Relaxed surfaces of GeLi2Tl2Te4 (Ibam)

Miller indices refer to the conventional cell with roughly a = 6.4 Å, b = 12.9 Å, c = 13.9 Å. A slab's termination, or an adsorbate's site, needn't be the most stable one. Unless it was free, the lattice is the bulk crystal's, which may come from another functional.

A (011) slab (4 Ge, 8 Li, 16 Te and 8 Tl atoms), relaxed in r2SCAN+rVV10:
36
Lattice="6.2674 0 0 3.1337 9.4682 0 0 0 32.728" pbc="T T F"
Te 1.686 0.893 7.126
Tl 4.597 7.402 8.301
Li 6.217 1.334 9.139
Ge 3.116 1.219 9.189
Te 4.453 3.425 9.265
Te 7.676 8.463 9.463
Tl 1.703 4.841 10.658
Te 1.696 1.406 11.419
Li 3.09 8.76 11.621
Te 4.532 6.399 11.889
Li 6.278 8.515 11.892
Tl 4.665 3.025 12.597
Te 7.983 8.865 14.012
Te 1.768 4.473 14.09
Ge 3.126 6.68 14.061
Tl 1.471 0.891 15.259
Li 6.267 4.911 16.144
Te 4.497 6.994 16.23
Te 4.904 2.474 16.498
Li 3.134 4.557 16.584
Tl 7.93 8.577 17.469
Te 7.633 4.995 18.638
Te 1.418 0.603 18.716
Ge 6.275 2.788 18.667
Tl 4.736 6.443 20.131
Li 3.123 0.953 20.836
Te 4.869 3.069 20.839
Li 6.311 0.708 21.107
Te 7.705 8.062 21.309
Tl 7.698 4.627 22.07
Te 1.725 1.005 23.265
Te 4.948 6.043 23.463
Ge 6.285 8.25 23.539
Li 3.184 8.134 23.589
Tl 4.804 2.066 24.427
Te 7.715 8.576 25.602
